Relaxed structures: La on GaSb(001)

The contact is strained to fit the semiconductor's face, in one or more orientations, and the learned potential PET-MAD chose the terminations. DFT then relaxed each cell, with the semiconductor's middle held.

A periodic cell with two interfaces (Ga32La29Sb37), relaxed in r2SCAN:
98
Lattice="8.6722 0 0 0 8.6722 0 4.4207 2.6033 39.5973" pbc="T T T"
Ga 2.168 2.168 0.766
Ga 6.504 2.168 0.766
Ga 2.168 6.504 0.766
Ga 6.504 6.504 0.766
Sb 2.168 4.336 2.3
Sb 6.504 4.336 2.3
Sb 2.168 8.672 2.3
Sb 6.504 8.672 2.3
Ga 4.336 4.336 3.833
Ga 8.672 4.336 3.833
Ga 4.336 8.672 3.833
Ga 8.672 8.672 3.833
Sb 4.336 2.168 5.366
Sb 8.672 2.168 5.366
Sb 4.336 6.504 5.366
Sb 8.672 6.504 5.366
Ga 2.104 2.159 6.849
Ga 2.107 6.498 6.825
Ga 6.647 6.386 7.01
Ga 6.647 2.261 7.117
Sb 2.048 8.669 8.429
Sb 2.02 4.286 8.52
La 4.425 6.438 8.89
Sb 6.686 8.75 8.97
Sb 6.8 4.195 9.161
La 4.298 2.144 9.345
La 8.802 6.687 10.018
Ga 6.873 2.339 11.293
Sb 3.054 6.538 11.689
La 1.45 3.636 11.916
Ga 2.622 9.308 11.851
Ga 8.7 0.828 12.332
La 5.821 8.126 12.388
Ga 4.475 2.282 12.508
Sb 7.542 5.336 12.943
La 4.49 4.91 14.041
La 9.896 7.438 14.065
La 7.258 2.254 14.742
La 3.038 1.568 15.223
Sb 10.266 4.395 15.508
Sb 4.869 7.729 15.699
La 7.481 6.048 16.288
Sb 9.15 8.98 16.956
La 4.758 3.647 17.397
La 2.586 6.54 17.82
La 8.585 3.395 18.226
La 6.041 9.569 18.229
La 5.62 6.531 19.536
La 2.578 9.906 19.706
La 8.474 7.426 19.85
Sb 7.986 1.827 21.046
La 5.184 3.675 21.014
Ga 2.984 7.088 21.023
La 9.955 4.525 21.395
Sb 7.148 6.071 22.486
La 5.462 8.975 22.505
Ga 2.878 2.338 22.908
La 9.645 8.394 23.061
La 4.198 5.739 23.704
La 8.283 3.214 24.112
Sb 4.867 2.796 24.77
Sb 10.111 5.841 24.984
Ga 5.691 8.968 25.636
Ga 8.239 9.177 25.773
La 7.177 6.347 26.022
La 11.358 8.706 26.511
Sb 8.423 2.736 27.252
La 11.241 4.321 27.533
Sb 4.794 6.514 28.16
Sb 4.436 2.018 28.764
Sb 9.225 6.524 28.786
La 7.1 8.923 28.95
La 6.818 4.275 29.691
La 11.568 8.206 30.308
Ga 9.305 2.539 30.842
Ga 5.516 7.116 31.11
Ga 12.006 2.7 31.198
Ga 8.131 6.828 31.341
Sb 4.434 4.876 32.511
Sb 8.765 9.124 32.624
Sb 8.742 4.606 32.685
Sb 4.409 9.332 32.795
Ga 6.589 4.771 34.232
Ga 10.925 4.771 34.232
Ga 6.589 9.107 34.232
Ga 10.925 9.107 34.232
Sb 6.589 2.603 35.765
Sb 10.925 2.603 35.765
Sb 6.589 6.939 35.765
Sb 10.925 6.939 35.765
Ga 4.421 2.603 37.298
Ga 8.757 2.603 37.298
Ga 4.421 6.939 37.298
Ga 8.757 6.939 37.298
Sb 4.421 4.771 38.831
Sb 8.757 4.771 38.831
Sb 4.421 9.107 38.831
Sb 8.757 9.107 38.831
